Relaxed structures from a DFT study of these cases:
- solid Pd(C8H5F3NO)2 (C8H5F3NO has SMILES [O-]C(=Cc1ccccn1)C(F)(F)F); molecular crystal, 2 formula units per primitive cell
- gaseous Pd(C8H5F3NO)2 (C8H5F3NO has SMILES [O-]C(=Cc1ccccn1)C(F)(F)F); 2 formula units per primitive cell

They can include metastable forms, forms that only their symmetry keeps from distorting, and reference structures, such as a clean host or a free molecule. Many lattices were held, and may come from another functional.

The crystal (Pd(C8H5F3NO)2), relaxed in rev-vdW-DF2 with the lattice free:
{"group": "P-1", "cell": {"a": 4.991, "b": 9.795, "c": 16.3, "alpha": 99.73, "beta": 91.66, "gamma": 93.62}, "sites": [["C", "2i", 0.0582, 0.0241, 0.6264], ["C", "2i", 0.0705, 0.2602, 0.3934], ["C", "2i", 0.1186, 0.1716, 0.6428], ["C", "2i", 0.1319, 0.7966, 0.5638], ["C", "2i", 0.1551, 0.0297, 0.3303], ["C", "2i", 0.1904, 0.657, 0.1164], ["C", "2i", 0.218, 0.8038, 0.0972], ["C", "2i", 0.2195, 0.171, 0.3394], ["C", "2i", 0.2482, 0.7502, 0.828], ["C", "2i", 0.3044, 0.8897, 0.827], ["C", "2i", 0.3172, 0.2434, 0.6086], ["C", "2i", 0.351, 0.401, 0.6319], ["C", "2i", 0.3777, 0.237, 0.0749], ["C", "2i", 0.4124, 0.685, 0.8782], ["C", "2i", 0.4265, 0.8921, 0.1335], ["C", "2i", 0.4762, 0.0348, 0.1253], ["F", "2i", 0.0668, 0.3766, 0.8634], ["F", "2i", 0.1956, 0.4539, 0.6951], ["F", "2i", 0.2475, 0.5605, 0.0492], ["F", "2i", 0.2867, 0.4631, 0.565], ["F", "2i", 0.3547, 0.6381, 0.1812], ["F", "2i", 0.3884, 0.5542, 0.3447], ["H", "2i", 0.0093, 0.7688, 0.3136], ["H", "2i", 0.0792, 0.6925, 0.7906], ["H", "2i", 0.1112, 0.3725, 0.4035], ["H", "2i", 0.1819, 0.9454, 0.7889], ["H", "2i", 0.2478, 0.284, 0.0343], ["H", "2i", 0.2495, 0.7305, 0.5202], ["H", "2i", 0.2648, 0.9558, 0.2884], ["H", "2i", 0.3786, 0.5756, 0.8821], ["H", "2i", 0.3837, 0.2113, 0.3054], ["H", "2i", 0.4307, 0.1481, 0.8262], ["N", "2i", 0.1971, 0.9348, 0.572], ["N", "2i", 0.3199, 0.1001, 0.0755], ["O", "2i", 0.0268, 0.8246, 0.0457], ["O", "2i", 0.4912, 0.1978, 0.5545], ["Pd", "1a", 0, 0, 0], ["Pd", "1f", 0.5, 0, 0.5]]}

A free molecule (16 C, 6 F, 10 H, 2 N, 2 O and 1 Pd atoms), relaxed in rev-vdW-DF2:
37
pbc="F F F"
H 4.065 -3.762 2.183
H -4.065 3.762 -2.183
H 2.369 -2.59 3.668
H -2.369 2.59 -3.668
H 3.937 -3.371 -0.278
H -3.937 3.371 0.278
H 2.995 -2.436 -2.132
H -2.995 2.436 2.132
H 0.731 -1.06 2.612
H -0.731 1.06 -2.612
F 1.385 -0.01 -4.36
F 2.398 -1.959 -4.324
F 0.203 -1.858 -4.342
F -1.385 0.01 4.36
F -2.398 1.959 4.324
F -0.203 1.858 4.342
O 0.278 -0.517 -1.899
O -0.278 0.517 1.899
C 3.309 -3.094 1.764
C -3.309 3.094 -1.764
C 2.381 -2.45 2.587
C -2.381 2.45 -2.587
C 3.245 -2.875 0.404
C -3.245 2.875 -0.404
C 2.227 -1.895 -1.583
C -2.227 1.895 1.583
C 1.455 -1.601 2.007
C -1.455 1.601 -2.007
C 2.268 -2.016 -0.156
C -2.268 2.016 0.156
C 1.286 -1.227 -2.312
C -1.286 1.227 2.312
N 1.395 -1.362 0.675
N -1.395 1.362 -0.675
C 1.328 -1.273 -3.835
C -1.328 1.273 3.835
Pd 0 0 0

A free molecule (16 C, 6 F, 10 H, 2 N, 2 O and 1 Pd atoms), relaxed in rev-vdW-DF2:
37
pbc="F F F"
H 4.2 -3.604 2.183
H -4.2 3.604 -2.183
H 2.441 -2.526 3.664
H -2.441 2.526 -3.664
H 4.077 -3.194 -0.275
H -4.077 3.194 0.275
H 3.101 -2.289 -2.131
H -3.101 2.289 2.131
H 0.749 -1.053 2.609
H -0.749 1.053 -2.609
F 1.283 0.008 -4.376
F 2.488 -1.828 -4.321
F 0.295 -1.951 -4.317
F -1.283 -0.008 4.376
F -2.488 1.828 4.321
F -0.295 1.951 4.317
O 0.277 -0.53 -1.896
O -0.277 0.53 1.896
C 3.42 -2.966 1.764
C -3.42 2.966 -1.764
C 2.456 -2.372 2.586
C -2.456 2.372 -2.586
C 3.358 -2.736 0.405
C -3.358 2.736 -0.405
C 2.305 -1.791 -1.581
C -2.305 1.791 1.581
C 1.5 -1.558 2.005
C -1.5 1.558 -2.005
C 2.348 -1.917 -0.155
C -2.348 1.917 0.155
C 1.324 -1.182 -2.309
C -1.324 1.182 2.309
N 1.442 -1.308 0.675
N -1.442 1.308 -0.675
C 1.359 -1.245 -3.832
C -1.359 1.245 3.832
Pd 0 0 0
